Relaxed structures from a DFT study of W on Ni's site at the antiphase boundary on (112) in NiAl (Pm-3m)

They can include metastable forms and reference structures, such as a clean host or a free molecule. Learned potentials proposed many of the starting structures, and made any amorphous part.

A guest at one site (Al84Ni83W), relaxed in r2SCAN:
168
Lattice="8.1003 0 0 0 9.9208 0 -2.0251 -2.4997 24.6949" pbc="T T T"
Al 2.025 0.826 0.503
Al 6.075 0.825 0.504
Ni 2.025 3.308 0.506
Ni 6.076 3.305 0.505
Al 2.027 5.787 0.503
Al 6.074 5.785 0.504
Ni 2.026 8.267 0.507
Ni 6.074 8.265 0.509
Ni 0 1.644 1.668
Ni 4.051 1.638 1.673
Al 0 4.123 1.67
Al 4.051 4.12 1.673
Ni 0 6.6 1.664
Ni 4.05 6.601 1.671
Al 0.001 9.082 1.667
Al 4.05 9.08 1.673
Ni 2.023 -0.021 2.837
Ni 6.078 -0.021 2.838
Al 2.026 2.461 2.833
Al 6.075 2.46 2.834
Ni 2.025 4.943 2.834
Ni 6.075 4.943 2.836
Al 2.026 7.419 2.837
Al 6.075 7.418 2.838
Al 0 0.799 3.999
Al 4.051 0.79 4.005
Ni 0 3.278 3.996
Ni 4.051 3.266 4.004
Al 0 5.762 4
Al 4.05 5.754 4.007
Ni 0 8.241 3.99
Ni 4.051 8.228 4.006
Ni 2.024 1.618 5.164
Ni 6.077 1.617 5.164
Al 2.027 4.104 5.158
Al 6.074 4.103 5.159
Ni 2.026 6.581 5.177
Ni 6.076 6.58 5.178
Al 2.024 9.06 5.166
Al 6.077 9.059 5.166
Ni 4.05 -0.056 6.341
Ni 0 -0.011 6.34
Al 0 2.446 6.329
Al 4.05 2.421 6.34
Ni 0 4.929 6.332
Ni 4.05 4.908 6.345
Al 0.001 7.41 6.323
Al 4.05 7.382 6.355
Al 2.031 0.772 7.498
Al 6.069 0.771 7.499
Ni 2.039 3.263 7.463
Ni 6.062 3.262 7.464
Al 2.031 5.738 7.512
Al 6.069 5.737 7.513
Ni 2.021 8.217 7.481
Ni 6.08 8.216 7.482
Al 0 4.083 8.636
Ni 0.001 1.602 8.676
Ni 4.051 1.564 8.714
Al 4.051 4.046 8.69
Ni 0 6.596 8.653
Al 0 9.036 8.666
Al 4.05 8.989 8.676
Ni 4.05 6.501 8.754
Ni 2.03 -0.076 9.788
Ni 6.071 -0.078 9.788
Al 2.064 2.434 9.782
Al 6.038 2.433 9.782
Ni 1.998 4.901 9.826
Ni 6.104 4.902 9.826
Al 2.028 7.433 9.818
Al 6.073 7.433 9.818
Al 4.05 0.594 10.973
Al 0 0.67 10.953
Al 4.05 5.563 10.996
Al 0.001 5.815 10.954
Ni 4.05 3.082 11.107
Ni 4.05 8.038 11.097
Ni 0 8.178 11.079
W -0.001 3.277 11.172
Ni 2.053 -0.634 12.298
Ni 6.046 -0.635 12.299
Ni 2.068 4.346 12.313
Ni 6.031 4.343 12.314
Al 2.056 1.825 12.396
Al 6.043 1.824 12.396
Al 2.067 6.819 12.418
Al 6.035 6.818 12.419
Al -0.001 -0.004 13.537
Al 0 4.987 13.54
Ni 0.001 7.466 13.546
Al 4.05 0.018 13.573
Ni -0.001 2.527 13.593
Ni 4.05 2.516 13.615
Al 4.05 4.977 13.599
Ni 4.051 7.514 13.61
Ni 2.022 0.891 14.676
Ni 6.077 0.89 14.676
Al 2.024 3.389 14.705
Al 6.075 3.388 14.706
Ni 2.028 5.867 14.682
Ni 6.072 5.866 14.682
Al 6.084 8.349 14.7
Al 2.017 8.35 14.7
Ni 0 -0.77 15.872
Ni 4.051 -0.785 15.895
Al 0 1.7 15.884
Al 4.049 1.693 15.882
Ni -0.001 4.183 15.888
Ni 4.05 4.169 15.91
Al -0.001 6.665 15.861
Al 4.05 6.658 15.883
Al 2.023 0.043 17.035
Al 6.077 0.043 17.035
Ni 2.026 2.52 17.045
Ni 6.073 2.519 17.044
Al 2.02 5.006 17.036
Al 6.079 5.006 17.036
Ni 2.026 7.479 17.033
Ni 6.073 7.48 17.034
Al 0 -1.621 18.201
Al 4.049 -1.627 18.21
Ni 0 0.859 18.204
Ni 4.05 0.855 18.205
Al 0 3.341 18.211
Al 4.05 3.333 18.217
Ni -0.001 5.821 18.2
Ni 4.049 5.808 18.208
Ni 2.025 -0.801 19.372
Ni 6.075 -0.802 19.371
Al 2.024 1.677 19.374
Al 6.076 1.678 19.374
Ni 2.027 4.163 19.378
Ni 6.073 4.164 19.377
Al 2.024 6.639 19.37
Al 6.076 6.639 19.369
Al 0 0.018 20.537
Al 4.05 0.016 20.539
Ni 0 2.5 20.535
Ni 4.05 2.495 20.539
Al 0 4.979 20.537
Al 4.05 4.977 20.542
Ni 0 7.456 20.531
Ni 4.05 7.457 20.537
Al 2.024 -1.645 21.703
Al 6.076 -1.645 21.703
Ni 2.025 0.834 21.707
Ni 6.074 0.836 21.706
Al 2.024 3.314 21.705
Al 6.076 3.315 21.704
Ni 2.025 5.796 21.704
Ni 6.074 5.797 21.703
Ni 0.001 -0.827 22.866
Ni 4.05 -0.83 22.869
Al 0 1.652 22.869
Al 4.05 1.651 22.871
Ni -0.001 4.132 22.866
Ni 4.05 4.131 22.868
Al 0 6.613 22.868
Al 4.05 6.612 22.871
Al 2.024 -0.012 24.036
Al 6.076 -0.011 24.034
Ni 2.025 2.468 24.036
Ni 6.075 2.47 24.036
Al 2.025 4.949 24.035
Al 6.075 4.95 24.033
Ni 2.025 7.43 24.036
Ni 6.076 7.429 24.034

A guest at one site (Al84Ni83W), relaxed in r2SCAN:
168
Lattice="8.1003 0 0 0 9.9208 0 -2.0251 -2.4997 24.6949" pbc="T T T"
Al 2.025 0.83 0.504
Al 6.076 0.83 0.507
Ni 2.024 3.309 0.501
Ni 6.075 3.311 0.502
Al 2.026 5.792 0.501
Al 6.075 5.791 0.505
Ni 2.025 8.273 0.504
Ni 6.075 8.271 0.509
Ni 0.001 1.656 1.668
Ni 4.049 1.656 1.668
Al 0 4.134 1.67
Al 4.05 4.135 1.669
Ni 0.002 6.613 1.67
Ni 4.049 6.613 1.671
Al -0.001 9.095 1.67
Al 4.051 9.095 1.67
Ni 2.025 -0.001 2.836
Ni 6.076 -0.005 2.844
Al 2.025 2.479 2.837
Al 6.076 2.477 2.837
Ni 2.025 4.96 2.832
Ni 6.075 4.955 2.842
Al 2.025 7.438 2.835
Al 6.075 7.435 2.839
Al 0.001 0.825 4
Al 4.049 0.825 4
Ni 0.001 3.302 4.003
Ni 4.05 3.302 4.002
Al 0 5.782 4.007
Al 4.049 5.783 4.006
Ni 0.001 8.257 4
Ni 4.048 8.258 3.999
Ni 6.076 1.645 5.17
Ni 2.025 1.654 5.182
Al 2.026 4.14 5.16
Al 6.075 4.124 5.178
Ni 2.025 6.633 5.183
Ni 6.075 6.608 5.184
Al 2.025 9.097 5.162
Al 6.075 9.084 5.167
Ni -0.004 -0.005 6.321
Ni 4.054 -0.004 6.319
Al -0.002 2.473 6.345
Al 4.052 2.474 6.345
Ni 0.003 4.953 6.335
Ni 4.047 4.955 6.334
Al -0.002 7.428 6.345
Al 4.052 7.429 6.344
Al 2.026 0.849 7.496
Al 6.075 0.816 7.494
Ni 2.026 3.338 7.476
Ni 6.075 3.264 7.523
Al 2.025 5.789 7.502
Al 6.075 5.761 7.5
Ni 2.024 8.288 7.489
Ni 6.074 8.258 7.506
Al 4.06 -0.878 8.671
Ni -0.009 1.641 8.716
Ni 4.06 1.642 8.716
Al -0.003 4.099 8.687
Al 4.054 4.101 8.687
Ni -0.02 6.559 8.694
Ni 4.071 6.561 8.694
Al -0.012 9.041 8.672
Ni 6.072 -0.052 9.741
Al 6.075 2.521 9.839
Al 2.028 2.61 9.83
Ni 2.026 4.989 9.818
Ni 6.075 4.962 9.797
Al 2.025 7.392 9.791
Al 6.075 7.457 9.832
W 2.023 0.024 10
Al -0.187 0.711 11.036
Al 4.233 0.717 11.036
Al -0.022 5.645 10.983
Al 4.073 5.65 10.982
Ni -0.034 3.177 11.109
Ni 4.089 3.185 11.113
Ni 0.011 8.119 11.096
Ni 4.039 8.122 11.096
Ni 6.075 -0.579 12.283
Al 2.024 1.759 12.341
Ni 2.024 4.275 12.279
Ni 6.079 4.387 12.278
Ni 2.025 -0.722 12.397
Al 2.024 6.76 12.392
Al 6.077 6.838 12.401
Al 6.075 1.925 12.458
Al 0.003 4.906 13.544
Al 4.049 4.904 13.541
Al -0.001 -0.052 13.579
Al 4.051 -0.053 13.578
Ni 0.025 2.453 13.573
Ni 4.025 2.451 13.573
Ni 0.01 7.423 13.572
Ni 4.04 7.419 13.569
Ni 2.025 0.855 14.673
Ni 6.075 0.86 14.675
Al 2.025 3.333 14.675
Al 6.075 3.358 14.701
Ni 2.026 5.802 14.654
Ni 6.075 5.823 14.65
Al 2.025 8.286 14.726
Al 6.075 8.308 14.693
Ni -0.004 -0.827 15.897
Ni 4.054 -0.826 15.897
Al 0.001 1.659 15.869
Al 4.049 1.659 15.869
Ni 0.003 4.135 15.874
Ni 4.047 4.135 15.872
Al -0.001 6.616 15.861
Al 4.051 6.616 15.861
Al 2.025 0.006 17.033
Al 6.075 0.008 17.03
Ni 2.025 2.48 17.025
Ni 6.075 2.48 17.033
Al 2.025 4.965 17.021
Al 6.075 4.969 17.019
Ni 2.025 7.436 17.035
Ni 6.075 7.441 17.033
Al 0.001 -1.657 18.208
Al 4.049 -1.656 18.208
Ni -0.002 0.826 18.201
Ni 4.052 0.827 18.202
Al 0 3.307 18.199
Al 4.05 3.308 18.199
Ni 0 5.784 18.191
Ni 4.05 5.785 18.191
Ni 2.025 -0.819 19.374
Ni 6.076 -0.821 19.371
Al 2.025 1.656 19.364
Al 6.075 1.658 19.366
Ni 2.025 4.136 19.365
Ni 6.075 4.143 19.366
Al 2.025 6.614 19.367
Al 6.075 6.616 19.365
Al 0 0 20.536
Al 4.05 0 20.536
Ni 0 2.48 20.53
Ni 4.05 2.479 20.53
Al 0.001 4.961 20.532
Al 4.049 4.961 20.531
Ni -0.001 7.44 20.536
Ni 4.051 7.439 20.537
Al 2.025 -1.658 21.701
Al 6.075 -1.657 21.701
Ni 2.025 0.824 21.701
Ni 6.075 0.825 21.7
Al 2.025 3.304 21.698
Al 6.075 3.305 21.698
Ni 2.026 5.785 21.702
Ni 6.075 5.784 21.701
Ni 0 -0.834 22.867
Ni 4.05 -0.835 22.866
Al 0 1.646 22.866
Al 4.05 1.647 22.866
Ni 0 4.124 22.863
Ni 4.05 4.126 22.863
Al 0 6.605 22.867
Al 4.05 6.605 22.869
Al 2.026 -0.011 24.032
Al 6.074 -0.011 24.032
Ni 2.026 2.469 24.03
Ni 6.074 2.469 24.032
Al 2.025 4.949 24.033
Al 6.075 4.949 24.033
Ni 2.025 7.431 24.034
Ni 6.075 7.429 24.033

A guest at one site (Al84Ni83W), relaxed in r2SCAN:
168
Lattice="8.1003 0 0 0 9.9208 0 -2.0251 -2.4997 24.6949" pbc="T T T"
Al 2.025 0.83 0.498
Al 6.075 0.83 0.497
Ni 2.024 3.313 0.496
Ni 6.075 3.314 0.496
Al 2.025 5.791 0.501
Al 6.076 5.792 0.5
Ni 2.022 8.269 0.505
Ni 6.078 8.27 0.505
Ni 0.001 1.655 1.662
Ni 4.051 1.652 1.667
Al 0 4.139 1.661
Al 4.05 4.137 1.663
Ni 0 6.618 1.665
Ni 4.05 6.615 1.676
Al 0 9.095 1.668
Al 4.05 9.091 1.666
Ni 2.023 -0.001 2.83
Ni 6.077 -0.002 2.83
Al 2.025 2.484 2.821
Al 6.076 2.483 2.821
Ni 2.025 4.962 2.837
Ni 6.077 4.962 2.837
Al 2.021 7.44 2.839
Al 6.079 7.439 2.839
Al 0 0.83 3.995
Al 4.05 0.817 3.988
Ni 0 3.305 3.99
Ni 4.05 3.298 3.986
Al 0 5.795 3.999
Al 4.05 5.778 4.013
Ni 0 8.292 4.025
Ni 4.05 8.252 4
Ni 2.045 1.652 5.137
Ni 6.056 1.652 5.137
Al 2.031 4.137 5.167
Al 6.07 4.137 5.166
Ni 2.025 6.611 5.175
Ni 6.076 6.611 5.175
Al 2.029 9.089 5.164
Al 6.071 9.088 5.164
Ni 0 -0.009 6.333
Ni 4.05 -0.005 6.32
Al 0.001 2.505 6.282
Al 4.05 2.479 6.341
Ni 0 4.992 6.323
Al 4.05 7.423 6.345
Ni 4.05 4.929 6.375
Al 0.001 7.439 6.354
Al 2.089 0.813 7.478
Al 6.012 0.813 7.478
Ni 2.04 3.328 7.503
Ni 6.062 3.329 7.502
Al 2.029 5.799 7.516
Al 6.072 5.799 7.516
Ni 2.044 8.254 7.492
Ni 6.057 8.253 7.491
Al 4.05 -0.836 8.689
W 0.001 1.645 8.701
Ni 4.049 1.676 8.739
Al 4.05 4.141 8.712
Al 0.001 4.187 8.702
Ni 0 6.607 8.745
Ni 4.05 6.622 8.728
Al 0 9.012 8.714
Ni 2.058 0.041 9.826
Ni 6.043 0.04 9.824
Ni 2.045 5.074 9.831
Ni 6.056 5.072 9.83
Al 2.031 7.534 9.846
Al 6.071 7.533 9.846
Al 2.061 2.624 9.892
Al 6.039 2.62 9.891
Al -0.001 0.593 11.044
Al 4.051 0.707 11.007
Al -0.001 5.595 11.009
Al 4.051 5.67 11.014
Ni 4.051 3.159 11.139
Ni 0 8.03 11.146
Ni 4.051 8.169 11.079
Ni -0.001 3.116 11.174
Ni 2.007 -0.651 12.296
Ni 6.094 -0.648 12.296
Ni 2.031 4.315 12.278
Ni 6.07 4.317 12.278
Al 2.012 1.819 12.422
Al 6.088 1.82 12.422
Al 2.007 6.781 12.396
Al 6.093 6.783 12.397
Al 4.05 -0.068 13.547
Al 4.05 4.89 13.548
Ni 4.05 7.404 13.545
Al 0 -0.055 13.582
Ni 4.05 2.443 13.584
Ni 0 2.451 13.62
Al 0 4.891 13.553
Ni 0 7.423 13.595
Ni 2.032 0.843 14.674
Ni 6.068 0.842 14.673
Al 2.028 3.337 14.693
Al 6.072 3.338 14.693
Ni 2.029 5.805 14.653
Ni 6.071 5.806 14.654
Al 2.031 8.294 14.687
Al 6.069 8.294 14.687
Al 4.049 6.608 15.849
Ni 0 -0.851 15.887
Ni 4.05 -0.834 15.879
Al 0 1.638 15.88
Al 4.05 1.646 15.867
Ni 0 4.116 15.882
Ni 4.05 4.123 15.881
Al 0 6.597 15.864
Al 2.025 -0.008 17.029
Al 6.075 -0.008 17.028
Ni 2.029 2.468 17.032
Ni 6.071 2.468 17.031
Al 2.025 4.955 17.022
Al 6.075 4.955 17.021
Ni 2.028 7.427 17.022
Ni 6.072 7.425 17.02
Al -0.001 -1.668 18.202
Al 4.05 -1.66 18.198
Ni -0.001 0.813 18.199
Ni 4.05 0.821 18.197
Al 0 3.294 18.202
Al 4.05 3.302 18.202
Ni -0.001 5.77 18.19
Ni 4.05 5.783 18.187
Ni 2.025 -0.828 19.371
Ni 6.075 -0.827 19.372
Al 2.024 1.648 19.364
Al 6.075 1.649 19.364
Ni 2.024 4.133 19.367
Ni 6.075 4.134 19.367
Al 2.024 6.609 19.361
Al 6.076 6.609 19.36
Al 0 -0.008 20.532
Al 4.05 -0.005 20.53
Ni -0.001 2.472 20.532
Ni 4.05 2.477 20.528
Al 0 4.954 20.53
Al 4.049 4.957 20.528
Ni 0 7.432 20.531
Ni 4.05 7.436 20.527
Al 2.025 -1.663 21.698
Al 6.075 -1.664 21.697
Ni 2.024 0.817 21.696
Ni 6.075 0.819 21.701
Al 2.025 3.299 21.696
Al 6.075 3.299 21.695
Ni 2.024 5.78 21.698
Ni 6.075 5.778 21.697
Ni 0 -0.839 22.861
Ni 4.051 -0.839 22.858
Al 0.002 1.641 22.863
Al 4.048 1.641 22.861
Ni 0 4.119 22.86
Ni 4.05 4.12 22.859
Al 0 6.601 22.865
Al 4.05 6.602 22.863
Al 2.025 -0.015 24.029
Al 6.075 -0.016 24.028
Ni 2.025 2.466 24.026
Ni 6.075 2.46 24.018
Al 2.025 4.945 24.032
Al 6.075 4.945 24.028
Ni 2.025 7.425 24.031
Ni 6.075 7.426 24.027

A guest at one site (Al84Ni83W), relaxed in r2SCAN:
168
Lattice="8.1003 0 0 0 9.9208 0 -2.0251 -2.4997 24.6949" pbc="T T T"
Al 2.024 0.769 0.507
Al 6.075 0.831 0.499
W 2.026 3.319 0.507
Ni 6.075 3.32 0.515
Al 6.076 5.806 0.519
Al 2.027 5.869 0.513
Ni 2.025 8.28 0.513
Ni 6.075 8.28 0.513
Ni -0.018 1.664 1.694
Ni 4.067 1.664 1.695
Al -0.051 4.18 1.728
Al 4.102 4.182 1.727
Ni -0.018 6.665 1.699
Ni 4.07 6.667 1.7
Al -0.003 9.117 1.686
Al 4.054 9.117 1.686
Ni 6.075 0.064 2.831
Ni 2.025 -0.003 2.885
Al 2.023 2.48 2.926
Al 6.075 2.51 2.871
Ni 2.026 4.994 2.883
Ni 6.076 5 2.874
Al 2.026 7.465 2.864
Al 6.076 7.485 2.866
Al -0.005 0.851 4.04
Al 4.055 0.851 4.04
Al -0.003 5.821 4.042
Al 4.054 5.822 4.041
Ni -0.001 8.295 4.031
Ni 4.052 8.296 4.03
Ni -0.017 3.332 4.067
Ni 4.067 3.332 4.065
Ni 2.025 1.678 5.216
Ni 6.076 1.693 5.216
Al 2.025 4.159 5.212
Al 6.075 4.177 5.212
Ni 2.026 6.618 5.188
Ni 6.076 6.657 5.201
Al 2.025 9.115 5.207
Al 6.076 9.136 5.191
Ni 0.001 0.034 6.375
Ni 4.048 0.034 6.374
Al 0.001 2.504 6.392
Al 4.049 2.505 6.392
Ni 0.002 4.997 6.382
Ni 4.049 4.998 6.381
Al 0.003 7.47 6.375
Al 4.048 7.471 6.374
Al 2.025 0.857 7.548
Al 6.075 0.863 7.542
Ni 2.025 3.342 7.53
Ni 6.075 3.352 7.522
Al 2.025 5.821 7.54
Al 6.075 5.83 7.536
Ni 2.025 8.3 7.528
Ni 6.076 8.31 7.516
Al 0.002 -0.829 8.714
Al 4.049 -0.828 8.714
Al 0 4.131 8.717
Al 4.05 4.131 8.717
Ni 0.004 6.625 8.74
Ni 4.046 6.625 8.74
Ni 0.001 1.661 8.751
Ni 4.049 1.661 8.75
Ni 2.025 0.068 9.841
Ni 6.075 0.062 9.824
Al 6.074 2.577 9.849
Ni 2.025 5.025 9.828
Ni 6.075 5.026 9.815
Al 6.075 7.536 9.845
Al 2.025 2.577 9.854
Al 2.025 7.537 9.853
Al -0.006 0.675 10.999
Al 4.055 0.677 11.001
Al -0.004 5.637 10.995
Al 4.054 5.638 10.995
Ni -0.001 3.142 11.115
Ni 4.051 3.145 11.116
Ni -0.002 8.105 11.113
Ni 4.052 8.106 11.112
Ni 2.025 -0.668 12.277
Ni 6.074 -0.655 12.271
Ni 2.024 4.296 12.27
Ni 6.075 4.308 12.262
Al 2.023 1.801 12.385
Al 6.076 1.814 12.386
Al 2.025 6.764 12.385
Al 6.075 6.774 12.385
Al 0 -0.09 13.534
Al 4.049 -0.089 13.537
Al -0.001 4.872 13.529
Al 4.051 4.871 13.529
Ni 0.001 2.424 13.561
Ni 4.048 2.421 13.557
Ni 0.001 7.382 13.559
Ni 4.049 7.385 13.558
Ni 2.025 0.822 14.641
Ni 6.075 0.824 14.637
Ni 2.026 5.781 14.639
Ni 6.074 5.784 14.637
Al 2.027 3.314 14.664
Al 6.073 3.316 14.664
Al 2.025 8.273 14.669
Al 6.075 8.276 14.669
Al -0.001 1.62 15.842
Al 4.05 1.621 15.843
Ni 0 4.095 15.848
Al 0 6.581 15.841
Al 4.05 6.581 15.844
Ni 0 -0.861 15.858
Ni 4.05 -0.863 15.863
Ni 4.05 4.099 15.855
Al 2.025 -0.024 17
Al 6.075 -0.024 17
Ni 2.024 2.451 16.998
Ni 6.075 2.452 16.998
Al 2.025 4.936 17.003
Al 6.075 4.936 17.002
Ni 2.022 7.407 17.007
Ni 6.078 7.408 17.007
Al 0 -1.682 18.18
Al 4.05 -1.687 18.18
Ni 0 0.8 18.169
Ni 4.05 0.794 18.175
Al 0 3.283 18.173
Al 4.05 3.279 18.177
Ni 0 5.763 18.169
Ni 4.049 5.756 18.18
Ni 2.024 -0.847 19.342
Ni 6.077 -0.849 19.342
Al 2.024 1.635 19.33
Al 6.076 1.634 19.331
Ni 2.024 4.116 19.349
Ni 6.076 4.117 19.349
Al 2.022 6.59 19.346
Al 6.078 6.59 19.346
Al 0 -0.016 20.502
Al 4.051 -0.033 20.501
Ni 4.05 2.449 20.502
Ni 0 2.464 20.501
Al 0 4.949 20.506
Al 4.05 4.928 20.521
Ni 0 7.445 20.531
Ni 4.05 7.407 20.515
Ni 2.043 0.801 21.648
Ni 6.058 0.801 21.649
Al 2.029 -1.684 21.676
Al 6.071 -1.685 21.677
Al 2.031 3.286 21.678
Al 6.07 3.285 21.678
Ni 2.026 5.759 21.683
Ni 6.074 5.758 21.683
Ni 0.001 -0.857 22.831
Ni 4.051 -0.865 22.839
Al 4.051 1.625 22.846
Al 0.002 1.657 22.786
Ni 0 4.138 22.83
Al 4.05 6.57 22.85
Ni 4.05 4.071 22.882
Al 0 6.591 22.853
Al 2.08 -0.046 23.989
Al 6.022 -0.048 23.99
Ni 2.044 2.471 24.022
Ni 6.06 2.471 24.022
Al 2.029 4.94 24.029
Al 6.071 4.939 24.03
Ni 2.044 7.39 24.015
Ni 6.055 7.388 24.015

A guest at one site (Al84Ni83W), relaxed in r2SCAN:
168
Lattice="8.1003 0 0 0 9.9208 0 -2.0251 -2.4997 24.6949" pbc="T T T"
Al 2.021 0.849 0.516
Al 6.079 0.85 0.516
Ni 2.007 3.318 0.526
Ni 6.09 3.319 0.527
Ni 2.006 8.321 0.534
Ni 6.095 8.322 0.534
Al 1.973 5.835 0.557
Al 6.127 5.836 0.556
Ni 4.051 1.65 1.711
Ni 0 1.716 1.661
Al 0 4.163 1.701
Ni 4.05 6.645 1.713
Ni 0 6.652 1.704
Al 0 9.139 1.697
Al 4.05 9.117 1.695
Al 4.048 4.134 1.758
Ni 2.024 0.031 2.866
Ni 6.077 0.032 2.866
Al 2.02 2.503 2.868
Al 6.08 2.504 2.868
Ni 2.007 4.988 2.901
Ni 6.093 4.989 2.9
Al 2.022 7.473 2.87
Al 6.079 7.473 2.87
Al 4.05 0.841 4.042
Al 0 0.861 4.027
Ni 0 3.336 4.039
Ni 4.051 3.32 4.039
Al 0 5.823 4.048
Al 4.05 5.806 4.047
Ni 0 8.299 4.026
Ni 4.05 8.261 4.011
Ni 2.026 1.682 5.205
Ni 6.074 1.683 5.204
Al 2.026 4.16 5.212
Al 6.074 4.161 5.212
Ni 2.027 6.646 5.212
Ni 6.074 6.647 5.211
Al 2.029 9.125 5.196
Al 6.072 9.126 5.195
Ni 0.001 0.036 6.366
Ni 4.05 0.03 6.378
Al 0 2.507 6.379
Al 4.05 2.503 6.383
Ni 0 4.998 6.373
Ni 4.05 4.993 6.38
Al 0 7.473 6.377
Al 4.05 7.468 6.377
Al 2.025 0.859 7.537
Al 6.075 0.86 7.536
Ni 2.025 3.34 7.528
Ni 6.076 3.341 7.528
Al 2.024 5.82 7.54
Al 6.076 5.821 7.539
Ni 2.028 8.305 7.519
Ni 6.073 8.305 7.519
Al 0 -0.829 8.709
Al 4.05 -0.831 8.713
Ni 0 1.662 8.742
Ni 4.05 1.663 8.749
Al 0 4.131 8.712
Al 4.05 4.129 8.714
Ni 0 6.623 8.738
Ni 4.05 6.62 8.742
Ni 2.025 0.06 9.822
Ni 6.076 0.061 9.821
Al 2.023 2.572 9.85
Ni 2.025 5.019 9.822
Ni 6.074 5.022 9.822
Al 2.025 7.532 9.846
Al 6.076 7.533 9.847
Al 6.077 2.573 9.852
Al 0 0.675 10.995
Al 4.051 0.673 10.996
Al 0 5.637 10.991
Al 4.049 5.636 10.994
Ni 0.002 3.144 11.115
Ni 4.049 3.141 11.11
Ni 0 8.103 11.11
Ni 4.05 8.103 11.108
Ni 2.026 -0.661 12.269
Ni 6.075 -0.662 12.267
Ni 2.026 4.3 12.266
Ni 6.074 4.298 12.262
Al 2.026 1.806 12.383
Al 6.076 1.805 12.386
Al 2.024 6.768 12.381
Al 6.076 6.766 12.382
Al -0.001 -0.092 13.53
Al 4.051 -0.091 13.531
Al -0.002 4.868 13.525
Al 4.052 4.87 13.527
Ni 0.001 2.42 13.555
Ni 4.05 2.422 13.555
Ni -0.001 7.381 13.556
Ni 4.05 7.382 13.554
Ni 2.025 0.821 14.635
Ni 6.075 0.819 14.639
Ni 2.025 5.779 14.628
Ni 6.076 5.78 14.634
Al 2.025 3.313 14.663
Al 6.076 3.311 14.665
Al 2.025 8.272 14.664
Al 6.075 8.271 14.668
Al 0 1.621 15.837
Al 4.051 1.621 15.837
Ni -0.001 4.101 15.849
Ni 4.05 4.101 15.849
Al 0 6.581 15.841
Al 4.05 6.582 15.84
Ni 0.002 -0.864 15.858
Ni 4.048 -0.863 15.858
Al 2.025 -0.026 17
Al 6.075 -0.031 17
Ni 2.025 2.449 16.996
Ni 6.075 2.443 17.004
Al 2.025 4.938 16.994
Al 6.075 4.934 16.998
Ni 2.025 7.412 16.999
Ni 6.074 7.405 17.011
Al 0.003 -1.684 18.181
Al 4.047 -1.684 18.181
Ni 0.001 0.795 18.166
Ni 4.048 0.796 18.165
Al 0.001 3.281 18.165
Al 4.049 3.281 18.165
Ni 0.001 5.759 18.173
Ni 4.049 5.759 18.172
Al 2.025 1.635 19.33
Al 6.075 1.619 19.329
Ni 2.025 4.122 19.338
Ni 6.075 4.105 19.338
Al 2.025 6.601 19.335
Al 6.075 6.58 19.35
Ni 6.075 -0.857 19.351
Ni 2.025 -0.82 19.366
Al -0.004 -0.032 20.507
Al 4.053 -0.031 20.506
Ni -0.017 2.453 20.477
Ni 4.068 2.454 20.476
Al -0.005 4.938 20.509
Al 4.055 4.939 20.509
Ni -0.002 7.409 20.511
Ni 4.051 7.41 20.51
Al 2.027 3.308 21.619
Al 2.025 -1.676 21.682
Al 6.075 -1.697 21.679
Ni 2.025 0.796 21.664
Ni 6.075 0.79 21.673
Al 6.076 3.278 21.676
Ni 6.075 5.726 21.716
Ni 2.025 5.792 21.666
Ni -0.02 -0.881 22.843
Ni 4.07 -0.879 22.843
Al -0.052 1.605 22.821
Al 4.103 1.607 22.819
Ni -0.015 4.123 22.85
Ni 4.068 4.123 22.851
Al -0.004 6.592 22.861
Al 4.054 6.592 22.861
Al 2.024 -0.079 24.03
Al 6.075 -0.016 24.026
W 2.025 2.471 24.036
Ni 6.075 2.471 24.036
Al 2.026 5.021 24.041
Al 6.076 4.958 24.046
Ni 2.025 7.431 24.036
Ni 6.075 7.431 24.036
